Relaxed structures: Fm-3m HfO2(111) on P21 Te2O5(10-1)

7 cells of HfO2(111) on 2 of Te2O5(10-1), with [12-3] along [010]; the film is strained by +1.8% and −0.7% in the plane and −0.5% along its normal. The learned potential PET-MAD placed the film on the substrate, for up to three pairs of terminations. DFT then relaxed up to 6 Å on each side of the interface, with the rest of the substrate held and the rest of the film rigid, and the same atoms of each slab alone.

The interface (49 Hf, 178 O and 32 Te atoms), relaxed in r2SCAN+rVV10:
259
Lattice="-9.3615 0 0 -4.6808 -8.3112 0 0 0 53.76" pbc="T T F"
O -10.282 -6.954 7.04
O -5.601 -6.954 7.04
O -6.053 -1.431 7.552
O -1.373 -1.431 7.552
Te -9.463 -2.913 8.148
Te -4.783 -2.913 8.148
Te -9.876 -8.155 8.294
Te -5.196 -8.155 8.294
O -8.536 -1.233 8.594
O -3.856 -1.233 8.594
O -7.769 -3.708 8.798
O -3.088 -3.708 8.798
O -13.225 -6.954 9.12
O -8.544 -6.954 9.12
O -10.889 -8.264 9.9
O -6.208 -8.264 9.9
O -10.103 -3.033 9.996
O -5.422 -3.033 9.996
O -11.181 -5.562 10.092
O -6.5 -5.562 10.092
Te -12.19 -7.09 10.733
Te -7.51 -7.09 10.733
Te -7.087 -3.803 10.653
Te -2.406 -3.803 10.653
O -8.379 -0.31 11.376
O -3.698 -0.31 11.376
O -8.619 -5.717 11.592
O -3.938 -5.717 11.592
O -10.991 -7.137 12.285
O -6.311 -7.137 12.285
O -10.682 -4.25 12.437
O -6.001 -4.25 12.437
Te -9.352 -0.771 13.127
Te -4.672 -0.771 13.127
Te -9.866 -5.773 13.156
Te -5.186 -5.773 13.156
O -7.709 -1.413 13.748
O -3.029 -1.413 13.748
O -8.923 -7.326 13.754
O -4.242 -7.326 13.754
O -8.651 -4.667 14.124
O -3.97 -4.667 14.124
O -10.992 -6.002 14.702
O -6.311 -6.002 14.702
O -6.583 -3.343 15.071
O -1.902 -3.343 15.071
O -5.369 -0.944 15.077
O -0.688 -0.944 15.077
Te -7.526 -4.896 15.669
Te -2.845 -4.896 15.669
Te -7.012 -1.586 15.698
Te -2.331 -1.586 15.698
O -8.377 -6.415 16.319
O -3.696 -6.415 16.319
O -8.637 -3.568 16.567
O -3.957 -3.568 16.567
O -10.978 -4.968 17.186
O -6.297 -4.968 17.186
O -6.036 -2.12 17.434
O -1.356 -2.12 17.434
Te -9.352 -6.949 18.055
Te -4.672 -6.949 18.055
Te -9.866 -3.639 18.085
Te -5.186 -3.639 18.085
O -12.39 -7.591 18.677
O -7.709 -7.591 18.677
O -8.923 -5.192 18.683
O -4.242 -5.192 18.683
O -8.651 -2.533 19.052
O -3.97 -2.533 19.052
O -10.992 -3.868 19.63
O -6.311 -3.868 19.63
O -10.05 -7.122 20.006
O -5.369 -7.122 20.006
O -6.583 -1.209 20
O -1.902 -1.209 20
Te -11.693 -7.764 20.627
Te -7.012 -7.764 20.627
Te -7.526 -2.762 20.597
Te -2.845 -2.762 20.597
O -8.443 -4.269 21.21
O -3.654 -4.327 21.16
O -3.96 -1.411 21.45
O -8.633 -1.473 21.572
O -6.289 -2.864 22.104
O -1.646 -2.823 22.163
O -5.967 -8.293 22.408
O -6.062 -0.033 22.377
Te -4.77 -4.851 22.813
Te -9.673 -4.799 22.783
Te -5.137 -1.538 22.997
Te -9.863 -1.51 23.139
O -8.061 -5.682 23.341
O -12.616 -5.804 23.362
O -4.13 -3.124 23.465
O -9.07 -3.207 23.671
O -3.958 -0.342 23.909
O -8.531 -0.705 24.199
O -6.117 -1.956 24.575
O -10.364 -5.133 24.748
O -5.624 -4.81 24.683
O -1.659 -1.589 24.71
O -6.549 -7.188 24.865
O -11.23 -7.708 25.053
Te -7.335 -5.456 25.14
Te -11.918 -5.98 25.391
Te -2.93 -0.357 25.536
Te -7.322 -1.075 25.729
O -8.693 -7.218 26.318
O -7.682 -2.813 26.398
O -3.801 -1.772 26.361
O -8.482 -0.103 26.826
O -2.051 -0.057 27.188
O -11.154 -6.067 27.282
O -6.135 -0.893 27.271
O -6.816 -5.274 27.715
O -3.74 -3.966 27.788
O -9.839 -2.702 27.923
Hf -8.234 -6.785 28.302
Hf -4.468 -1.94 28.298
Hf -7.912 -3.317 28.385
Hf -11.835 -7.744 28.532
Hf -11.146 -4.171 28.518
O -4.471 -7.221 28.632
Hf -4.987 -5.303 28.606
Hf -0.802 -0.75 28.59
O -9.127 -4.983 28.762
O -9.598 -8.184 29.111
O -5.847 -3.243 29.061
O -2.589 -2.053 29.128
O -8.113 -1.274 29.178
O -6.766 -7.44 29.456
O -12.162 -5.716 29.506
O -10.82 -3.918 30.52
O -5.237 -5.368 30.596
O -7.852 -3.266 30.621
O -11.732 -7.899 30.69
O -0.918 -0.899 30.666
O -4.479 -1.866 30.754
O -8.554 -6.539 30.861
Hf -9.737 -8.205 31.35
Hf -6.535 -6.976 31.44
Hf -5.771 -3.418 31.437
Hf -2.418 -2.241 31.355
Hf -8.4 -1.216 31.402
Hf -12.524 -5.949 31.488
Hf -9.141 -4.654 31.539
O -4.467 -7.412 32.095
O -3.718 -3.926 32.056
O -3.031 -0.296 32.105
O -10.574 -6.159 32.159
O -7.069 -5.048 32.214
O -6.47 -1.567 32.166
O -9.728 -2.679 32.276
O -9.814 -8.203 33.621
O -6.471 -7.016 33.621
O -12.489 -5.829 33.621
O -9.145 -4.641 33.621
O -5.802 -3.454 33.621
O -2.459 -2.267 33.621
O -8.477 -1.079 33.621
Hf -4.459 -7.416 34.341
Hf -10.477 -6.229 34.341
Hf -7.133 -5.042 34.341
Hf -3.79 -3.854 34.341
Hf -9.808 -2.667 34.341
Hf -6.465 -1.48 34.341
Hf -3.121 -0.292 34.341
O -11.808 -7.815 35.061
O -8.465 -6.627 35.061
O -5.121 -5.44 35.061
O -11.139 -4.253 35.061
O -7.796 -3.065 35.061
O -4.452 -1.878 35.061
O -1.109 -0.691 35.061
O -4.465 -7.412 36.516
O -10.483 -6.225 36.516
O -7.139 -5.037 36.516
O -3.796 -3.85 36.516
O -9.814 -2.663 36.516
O -6.471 -1.475 36.516
O -3.127 -0.288 36.516
Hf -11.814 -7.812 37.235
Hf -8.471 -6.625 37.235
Hf -5.128 -5.437 37.235
Hf -11.146 -4.25 37.235
Hf -7.802 -3.063 37.235
Hf -4.459 -1.875 37.235
Hf -1.115 -0.688 37.235
O -9.802 -8.21 37.955
O -6.459 -7.023 37.955
O -12.477 -5.836 37.955
O -9.133 -4.648 37.955
O -5.79 -3.461 37.955
O -2.446 -2.274 37.955
O -8.465 -1.087 37.955
O -11.82 -7.808 39.41
O -8.477 -6.62 39.41
O -5.133 -5.433 39.41
O -11.151 -4.246 39.41
O -7.808 -3.058 39.41
O -4.465 -1.871 39.41
O -1.121 -0.684 39.41
Hf -9.808 -8.208 40.13
Hf -6.465 -7.02 40.13
Hf -12.483 -5.833 40.13
Hf -9.14 -4.646 40.13
Hf -5.796 -3.458 40.13
Hf -2.453 -2.271 40.13
Hf -8.471 -1.084 40.13
O -4.452 -7.419 40.849
O -10.471 -6.231 40.849
O -7.127 -5.044 40.849
O -3.784 -3.857 40.849
O -9.802 -2.67 40.849
O -6.459 -1.482 40.849
O -3.115 -0.295 40.849
O -9.833 -8.19 42.315
O -6.489 -7.003 42.315
O -12.508 -5.816 42.315
O -9.164 -4.628 42.315
O -5.821 -3.441 42.315
O -2.477 -2.254 42.315
O -8.496 -1.067 42.315
Hf -4.484 -7.397 43.034
Hf -10.502 -6.21 43.034
Hf -7.159 -5.023 43.034
Hf -3.815 -3.835 43.034
Hf -9.834 -2.648 43.034
Hf -6.49 -1.461 43.034
Hf -3.147 -0.273 43.034
O -11.834 -7.796 43.769
O -8.491 -6.609 43.769
O -5.148 -5.422 43.769
O -11.166 -4.234 43.769
O -7.822 -3.047 43.769
O -4.479 -1.86 43.769
O -1.135 -0.672 43.769
O -4.513 -7.377 45.169
O -10.531 -6.189 45.169
O -7.188 -5.002 45.169
O -3.844 -3.815 45.169
O -9.862 -2.627 45.169
O -6.519 -1.44 45.169
O -3.176 -0.253 45.169
Hf -11.833 -7.8 45.892
Hf -8.49 -6.612 45.892
Hf -5.146 -5.425 45.892
Hf -11.164 -4.238 45.892
Hf -7.821 -3.051 45.892
Hf -4.478 -1.863 45.892
Hf -1.134 -0.676 45.892
O -9.871 -8.158 46.682
O -6.527 -6.97 46.682
O -12.546 -5.783 46.682
O -9.202 -4.596 46.682
O -5.859 -3.409 46.682
O -2.515 -2.221 46.682
O -8.534 -1.034 46.682

The strained slab of Fm-3m HfO2(111) alone (49 Hf and 98 O atoms), relaxed in r2SCAN+rVV10:
147
Lattice="-9.3615 0 0 -4.6808 -8.3112 0 0 0 32" pbc="T T F"
O -4.392 -7.459 6.559
O -10.41 -6.274 6.56
O -7.068 -5.084 6.561
O -3.724 -3.894 6.56
O -9.741 -2.711 6.559
O -6.399 -1.524 6.56
O -3.055 -0.333 6.561
Hf -11.781 -7.815 7.341
Hf -8.439 -6.631 7.341
Hf -5.095 -5.441 7.342
Hf -11.112 -4.252 7.342
Hf -7.77 -3.068 7.34
Hf -4.426 -1.882 7.341
Hf -1.082 -0.69 7.342
O -9.75 -8.241 8.066
O -6.403 -7.052 8.065
O -12.424 -5.864 8.064
O -9.081 -4.679 8.066
O -5.736 -3.491 8.066
O -2.391 -2.302 8.065
O -8.412 -1.116 8.066
O -11.791 -7.82 9.466
O -8.446 -6.634 9.465
O -5.103 -5.446 9.467
O -11.122 -4.258 9.466
O -7.778 -3.071 9.465
O -4.434 -1.885 9.465
O -1.092 -0.695 9.466
Hf -9.78 -8.219 10.196
Hf -6.436 -7.032 10.197
Hf -12.454 -5.845 10.196
Hf -9.111 -4.657 10.196
Hf -5.768 -3.47 10.196
Hf -2.425 -2.283 10.196
Hf -8.443 -1.095 10.196
O -4.429 -7.427 10.919
O -10.447 -6.24 10.918
O -7.105 -5.052 10.918
O -3.761 -3.865 10.919
O -9.779 -2.678 10.918
O -6.436 -1.49 10.918
O -3.093 -0.303 10.919
O -9.811 -8.199 12.387
O -6.467 -7.011 12.387
O -12.486 -5.824 12.387
O -9.142 -4.637 12.387
O -5.799 -3.449 12.387
O -2.455 -2.262 12.387
O -8.473 -1.075 12.387
Hf -4.455 -7.411 13.107
Hf -10.474 -6.224 13.107
Hf -7.13 -5.037 13.107
Hf -3.787 -3.849 13.107
Hf -9.805 -2.662 13.107
Hf -6.462 -1.475 13.107
Hf -3.118 -0.287 13.107
O -11.805 -7.81 13.826
O -8.461 -6.622 13.826
O -5.118 -5.435 13.826
O -11.136 -4.248 13.826
O -7.793 -3.06 13.826
O -4.449 -1.873 13.826
O -1.106 -0.686 13.826
O -4.461 -7.407 15.282
O -10.479 -6.22 15.282
O -7.136 -5.032 15.282
O -3.793 -3.845 15.282
O -9.811 -2.658 15.282
O -6.467 -1.47 15.282
O -3.124 -0.283 15.282
Hf -11.811 -7.807 16.001
Hf -8.468 -6.62 16.001
Hf -5.124 -5.433 16.001
Hf -11.142 -4.245 16.001
Hf -7.799 -3.058 16.001
Hf -4.456 -1.871 16.001
Hf -1.112 -0.683 16.001
O -9.799 -8.206 16.721
O -6.455 -7.018 16.721
O -12.473 -5.831 16.721
O -9.13 -4.644 16.721
O -5.787 -3.456 16.721
O -2.443 -2.269 16.721
O -8.461 -1.082 16.721
O -11.817 -7.803 18.176
O -8.473 -6.615 18.176
O -5.13 -5.428 18.176
O -11.148 -4.241 18.176
O -7.805 -3.054 18.176
O -4.461 -1.866 18.176
O -1.118 -0.679 18.176
Hf -9.805 -8.203 18.895
Hf -6.462 -7.016 18.895
Hf -12.48 -5.828 18.895
Hf -9.136 -4.641 18.895
Hf -5.793 -3.454 18.895
Hf -2.449 -2.266 18.895
Hf -8.468 -1.079 18.895
O -4.449 -7.414 19.615
O -10.467 -6.227 19.615
O -7.124 -5.039 19.615
O -3.781 -3.852 19.615
O -9.799 -2.665 19.615
O -6.455 -1.478 19.615
O -3.112 -0.29 19.615
O -9.83 -8.186 21.081
O -6.486 -6.998 21.081
O -12.504 -5.811 21.081
O -9.161 -4.624 21.081
O -5.817 -3.436 21.081
O -2.474 -2.249 21.081
O -8.492 -1.062 21.081
Hf -4.481 -7.393 21.8
Hf -10.499 -6.205 21.8
Hf -7.155 -5.018 21.8
Hf -3.812 -3.831 21.8
Hf -9.83 -2.643 21.8
Hf -6.487 -1.456 21.8
Hf -3.143 -0.269 21.8
O -11.831 -7.791 22.535
O -8.488 -6.604 22.535
O -5.144 -5.417 22.535
O -11.162 -4.229 22.535
O -7.819 -3.042 22.535
O -4.476 -1.855 22.535
O -1.132 -0.667 22.535
O -4.51 -7.372 23.935
O -10.528 -6.184 23.935
O -7.184 -4.997 23.935
O -3.841 -3.81 23.935
O -9.859 -2.623 23.935
O -6.516 -1.435 23.935
O -3.172 -0.248 23.935
Hf -11.83 -7.795 24.658
Hf -8.486 -6.608 24.658
Hf -5.143 -5.42 24.658
Hf -11.161 -4.233 24.658
Hf -7.818 -3.046 24.658
Hf -4.474 -1.859 24.658
Hf -1.131 -0.671 24.658
O -9.867 -8.153 25.448
O -6.524 -6.966 25.448
O -12.542 -5.778 25.448
O -9.199 -4.591 25.448
O -5.855 -3.404 25.448
O -2.512 -2.216 25.448
O -8.53 -1.029 25.448
